Relaxed structures from a DFT study of the reaction NH3(g) → NH2* + H* (dissociative adsorption; NH2 goes to the Si atom and H to the C atom) at an atom of a step's edge and the lower terrace's nearest (bare C and bare Si) on otherwise H-covered 4H-SiC(0001) with bilayer steps

They can include metastable forms and reference structures, such as a clean host or a free molecule. Learned potentials proposed many of the starting structures, and made any amorphous part.

A slab (C80H65NSi80), relaxed in r2SCAN+rVV10 with the first 96 atoms held:
226
Lattice="12.2996 0 0 0 21.3035 0 0 0 22.5" pbc="T T F"
H 0 1.775 6
H 3.075 1.775 6
H 6.15 1.775 6
H 9.225 1.775 6
H 1.537 4.438 6
H 4.612 4.438 6
H 7.687 4.438 6
H 10.762 4.438 6
H 0 7.101 6
H 3.075 7.101 6
H 6.15 7.101 6
H 9.225 7.101 6
H 1.537 9.764 6
H 4.612 9.764 6
H 7.687 9.764 6
H 10.762 9.764 6
H 0 12.427 6
H 3.075 12.427 6
H 6.15 12.427 6
H 9.225 12.427 6
H 1.537 15.09 6
H 4.612 15.09 6
H 7.687 15.09 6
H 10.762 15.09 6
H 0 17.753 6
H 3.075 17.753 6
H 6.15 17.753 6
H 9.225 17.753 6
H 1.537 20.416 6
H 4.612 20.416 6
H 7.687 20.416 6
H 10.762 20.416 6
C 0 1.775 7.08
C 3.075 1.775 7.08
C 6.15 1.775 7.08
C 9.225 1.775 7.08
C 1.537 4.438 7.08
C 4.612 4.438 7.08
C 7.687 4.438 7.08
C 10.762 4.438 7.08
C 0 7.101 7.08
C 3.075 7.101 7.08
C 6.15 7.101 7.08
C 9.225 7.101 7.08
C 1.537 9.764 7.08
C 4.612 9.764 7.08
C 7.687 9.764 7.08
C 10.762 9.764 7.08
C 0 12.427 7.08
C 3.075 12.427 7.08
C 6.15 12.427 7.08
C 9.225 12.427 7.08
C 1.537 15.09 7.08
C 4.612 15.09 7.08
C 7.687 15.09 7.08
C 10.762 15.09 7.08
C 0 17.753 7.08
C 3.075 17.753 7.08
C 6.15 17.753 7.08
C 9.225 17.753 7.08
C 1.537 20.416 7.08
C 4.612 20.416 7.08
C 7.687 20.416 7.08
C 10.762 20.416 7.08
Si 0 0 7.707
Si 3.075 0 7.707
Si 6.15 0 7.707
Si 9.225 0 7.707
Si 1.537 2.663 7.707
Si 4.612 2.663 7.707
Si 7.687 2.663 7.707
Si 10.762 2.663 7.707
Si 0 5.326 7.707
Si 3.075 5.326 7.707
Si 6.15 5.326 7.707
Si 9.225 5.326 7.707
Si 1.537 7.989 7.707
Si 4.612 7.989 7.707
Si 7.687 7.989 7.707
Si 10.762 7.989 7.707
Si 0 10.652 7.707
Si 3.075 10.652 7.707
Si 6.15 10.652 7.707
Si 9.225 10.652 7.707
Si 1.537 13.315 7.707
Si 4.612 13.315 7.707
Si 7.687 13.315 7.707
Si 10.762 13.315 7.707
Si 0 15.978 7.707
Si 3.075 15.978 7.707
Si 6.15 15.978 7.707
Si 9.225 15.978 7.707
Si 1.537 18.641 7.707
Si 4.612 18.641 7.707
Si 7.687 18.641 7.707
Si 10.762 18.641 7.707
C 0 0.008 9.546
C 3.075 0.008 9.546
C 6.15 0.008 9.546
C 9.225 0.006 9.546
C 1.537 2.653 9.578
C 4.612 2.653 9.578
C 7.687 2.652 9.578
C 10.762 2.652 9.578
C -0.001 5.3 9.6
C 3.073 5.304 9.6
C 6.149 5.302 9.599
C 9.224 5.3 9.6
C 1.536 7.973 9.6
C 4.612 7.976 9.585
C 7.686 7.973 9.598
C 10.761 7.971 9.6
C 3.07 10.623 9.612
C 6.149 10.648 9.601
C 9.224 10.648 9.604
C 12.297 10.645 9.606
C 1.542 13.318 9.634
C 4.621 13.322 9.627
C 7.688 13.323 9.59
C 10.767 13.322 9.594
C 0.004 15.991 9.601
C 3.076 15.996 9.601
C 6.149 15.991 9.601
C 9.226 15.994 9.6
C 1.537 18.678 9.649
C 4.613 18.678 9.649
C 7.687 18.676 9.649
C 10.763 18.676 9.649
Si 3.09 12.393 9.94
Si 0 1.762 10.173
Si 3.075 1.763 10.173
Si 6.149 1.763 10.173
Si 9.224 1.761 10.173
Si 1.539 4.408 10.233
Si 4.611 4.41 10.232
Si 7.684 4.408 10.232
Si 10.76 4.406 10.231
Si 3.083 7.078 10.244
Si 6.142 7.076 10.24
Si 9.219 7.07 10.237
Si 12.297 7.069 10.238
Si 10.752 9.74 10.25
Si 6.177 12.403 10.233
Si 9.224 12.423 10.207
Si 12.278 12.409 10.22
Si 1.542 15.123 10.228
Si 4.613 15.122 10.228
Si 7.69 15.096 10.216
Si 10.761 15.1 10.216
Si 0 17.777 10.245
Si 3.076 17.783 10.245
Si 6.151 17.776 10.245
Si 9.225 17.774 10.245
Si 1.517 9.73 10.26
Si 4.631 9.744 10.311
Si 7.684 9.744 10.253
Si 1.537 20.504 10.261
Si 4.612 20.504 10.261
Si 7.687 20.502 10.261
Si 10.762 20.502 10.261
H 6.183 12.488 11.711
H 9.227 12.474 11.696
H 12.287 12.466 11.708
H 1.542 15.105 11.717
H 4.608 15.102 11.717
H 7.686 15.09 11.706
H 10.767 15.092 11.706
H 0.002 17.729 11.736
H 3.075 17.73 11.736
H 6.148 17.73 11.736
H 9.225 17.733 11.737
C 3.074 1.595 12.048
C 6.148 1.595 12.048
C 9.223 1.593 12.048
C 12.298 1.593 12.048
C 1.534 4.302 12.118
C 4.609 4.306 12.117
C 7.685 4.302 12.117
C 10.76 4.301 12.117
C 3.066 7.013 12.125
C 6.147 7.011 12.12
C 9.22 7 12.12
C 12.295 7 12.121
C 10.755 9.64 12.12
C 1.528 9.651 12.119
C 4.599 9.682 12.106
C 7.68 9.651 12.114
Si 1.537 0.531 12.35
Si 4.611 0.531 12.35
Si 7.685 0.53 12.35
Si 10.761 0.529 12.35
H 1.522 10.671 12.532
H 10.749 10.655 12.543
H 7.662 10.657 12.56
Si -0.001 3.375 12.72
Si 3.074 3.379 12.719
Si 6.146 3.379 12.719
Si 9.221 3.375 12.719
Si 1.542 6.104 12.736
Si 4.609 6.114 12.731
Si 7.674 6.106 12.733
Si 10.756 6.097 12.734
Si 3.12 8.84 12.741
Si 6.097 8.839 12.737
Si 9.204 8.781 12.751
Si 12.297 8.777 12.753
H 5.414 11.477 13.734
H 1.537 21.205 13.698
H 4.611 21.205 13.698
H 7.685 21.205 13.698
H 10.761 21.205 13.698
H 3.073 3.355 14.209
H 6.146 3.355 14.208
H 9.223 3.354 14.209
H 12.296 3.354 14.209
H 1.528 6.098 14.227
H 4.609 6.1 14.223
H 7.685 6.099 14.224
H 10.758 6.099 14.225
H 3.068 8.791 14.232
H 6.134 8.778 14.228
H 9.218 8.778 14.24
H 12.295 8.781 14.242
N 6.167 11.871 14.296
H 5.99 12.866 14.375
H 6.067 11.483 15.227

A slab (C80H65NSi80), relaxed in r2SCAN+rVV10 with the first 96 atoms held:
226
Lattice="12.2996 0 0 0 21.3035 0 0 0 22.5" pbc="T T F"
H 0 1.775 6
H 3.075 1.775 6
H 6.15 1.775 6
H 9.225 1.775 6
H 1.537 4.438 6
H 4.612 4.438 6
H 7.687 4.438 6
H 10.762 4.438 6
H 0 7.101 6
H 3.075 7.101 6
H 6.15 7.101 6
H 9.225 7.101 6
H 1.537 9.764 6
H 4.612 9.764 6
H 7.687 9.764 6
H 10.762 9.764 6
H 0 12.427 6
H 3.075 12.427 6
H 6.15 12.427 6
H 9.225 12.427 6
H 1.537 15.09 6
H 4.612 15.09 6
H 7.687 15.09 6
H 10.762 15.09 6
H 0 17.753 6
H 3.075 17.753 6
H 6.15 17.753 6
H 9.225 17.753 6
H 1.537 20.416 6
H 4.612 20.416 6
H 7.687 20.416 6
H 10.762 20.416 6
C 0 1.775 7.08
C 3.075 1.775 7.08
C 6.15 1.775 7.08
C 9.225 1.775 7.08
C 1.537 4.438 7.08
C 4.612 4.438 7.08
C 7.687 4.438 7.08
C 10.762 4.438 7.08
C 0 7.101 7.08
C 3.075 7.101 7.08
C 6.15 7.101 7.08
C 9.225 7.101 7.08
C 1.537 9.764 7.08
C 4.612 9.764 7.08
C 7.687 9.764 7.08
C 10.762 9.764 7.08
C 0 12.427 7.08
C 3.075 12.427 7.08
C 6.15 12.427 7.08
C 9.225 12.427 7.08
C 1.537 15.09 7.08
C 4.612 15.09 7.08
C 7.687 15.09 7.08
C 10.762 15.09 7.08
C 0 17.753 7.08
C 3.075 17.753 7.08
C 6.15 17.753 7.08
C 9.225 17.753 7.08
C 1.537 20.416 7.08
C 4.612 20.416 7.08
C 7.687 20.416 7.08
C 10.762 20.416 7.08
Si 0 0 7.707
Si 3.075 0 7.707
Si 6.15 0 7.707
Si 9.225 0 7.707
Si 1.537 2.663 7.707
Si 4.612 2.663 7.707
Si 7.687 2.663 7.707
Si 10.762 2.663 7.707
Si 0 5.326 7.707
Si 3.075 5.326 7.707
Si 6.15 5.326 7.707
Si 9.225 5.326 7.707
Si 1.537 7.989 7.707
Si 4.612 7.989 7.707
Si 7.687 7.989 7.707
Si 10.762 7.989 7.707
Si 0 10.652 7.707
Si 3.075 10.652 7.707
Si 6.15 10.652 7.707
Si 9.225 10.652 7.707
Si 1.537 13.315 7.707
Si 4.612 13.315 7.707
Si 7.687 13.315 7.707
Si 10.762 13.315 7.707
Si 0 15.978 7.707
Si 3.075 15.978 7.707
Si 6.15 15.978 7.707
Si 9.225 15.978 7.707
Si 1.537 18.641 7.707
Si 4.612 18.641 7.707
Si 7.687 18.641 7.707
Si 10.762 18.641 7.707
C 0 0.006 9.546
C 3.075 0.005 9.546
C 6.15 0.006 9.546
C 9.225 0.006 9.546
C 1.538 2.649 9.578
C 4.612 2.648 9.578
C 7.687 2.649 9.578
C 10.762 2.649 9.578
C 0 5.297 9.601
C 3.075 5.296 9.6
C 6.15 5.297 9.601
C 9.225 5.296 9.601
C 1.538 7.97 9.602
C 4.612 7.97 9.602
C 7.687 7.968 9.602
C 10.762 7.968 9.603
C 0 10.644 9.609
C 6.15 10.643 9.609
C 9.225 10.644 9.609
C 3.076 10.663 9.617
C 1.533 13.323 9.596
C 4.616 13.321 9.594
C 7.689 13.321 9.596
C 10.76 13.322 9.595
C 3.075 15.993 9.603
C 6.152 15.997 9.596
C 9.224 15.995 9.6
C 12.296 15.998 9.596
C 1.537 18.676 9.65
C 4.612 18.676 9.65
C 7.688 18.677 9.649
C 10.761 18.677 9.649
Si 0 1.756 10.172
Si 3.075 1.756 10.172
Si 6.15 1.756 10.172
Si 9.225 1.756 10.172
Si 1.537 4.4 10.229
Si 4.612 4.4 10.229
Si 7.687 4.4 10.23
Si 10.762 4.4 10.23
Si 0.001 7.067 10.233
Si 3.075 7.066 10.233
Si 6.149 7.066 10.233
Si 9.225 7.066 10.234
Si 1.542 9.748 10.247
Si 4.608 9.748 10.246
Si 7.687 9.743 10.244
Si 10.763 9.743 10.244
Si 6.152 12.427 10.197
Si 9.225 12.427 10.206
Si 12.296 12.427 10.199
Si 3.073 12.455 10.23
Si 1.531 15.105 10.209
Si 4.617 15.103 10.211
Si 7.687 15.102 10.212
Si 10.762 15.102 10.212
Si 3.075 17.772 10.246
Si 6.151 17.772 10.243
Si 9.225 17.773 10.245
Si 12.298 17.773 10.243
Si 1.537 20.496 10.257
Si 4.612 20.496 10.257
Si 7.687 20.497 10.257
Si 10.762 20.497 10.257
H 6.155 12.462 11.693
H 9.224 12.463 11.698
H 12.287 12.464 11.694
H 1.502 15.126 11.7
H 4.645 15.121 11.7
H 7.683 15.094 11.703
H 10.765 15.094 11.703
H 3.075 17.738 11.738
H 6.151 17.732 11.735
H 9.225 17.736 11.736
H 12.298 17.733 11.735
C 0 1.586 12.048
C 3.075 1.586 12.048
C 6.15 1.586 12.048
C 9.225 1.586 12.048
N 3.057 12.596 11.95
C 1.537 4.291 12.117
C 4.613 4.291 12.117
C 7.688 4.292 12.117
C 10.762 4.292 12.117
C 3.075 6.986 12.12
C 6.151 6.988 12.12
C 9.225 6.991 12.121
C 12.298 6.988 12.12
C 1.534 9.623 12.12
C 4.615 9.623 12.119
C 7.687 9.634 12.119
C 10.762 9.634 12.119
Si 1.537 0.519 12.347
Si 4.612 0.519 12.347
Si 7.687 0.518 12.347
Si 10.762 0.519 12.347
H 3.898 12.864 12.439
H 2.253 13.003 12.404
H 1.56 10.637 12.539
H 4.595 10.634 12.545
H 7.686 10.648 12.543
H 10.763 10.648 12.543
Si 0 3.362 12.719
Si 3.075 3.362 12.718
Si 6.15 3.362 12.719
Si 9.225 3.362 12.719
Si 1.537 6.083 12.733
Si 4.612 6.083 12.733
Si 7.688 6.083 12.734
Si 10.762 6.083 12.733
Si -0.001 8.764 12.749
Si 3.074 8.764 12.746
Si 6.151 8.763 12.749
Si 9.225 8.768 12.749
H 1.538 21.201 13.698
H 4.612 21.201 13.698
H 7.687 21.201 13.698
H 10.762 21.201 13.698
H 0 3.35 14.209
H 3.075 3.35 14.209
H 6.15 3.349 14.209
H 9.225 3.35 14.209
H 1.537 6.091 14.224
H 4.613 6.091 14.224
H 7.688 6.091 14.225
H 10.762 6.091 14.225
H 3.075 8.766 14.237
H 6.155 8.767 14.24
H 9.225 8.772 14.24
H 12.293 8.766 14.24
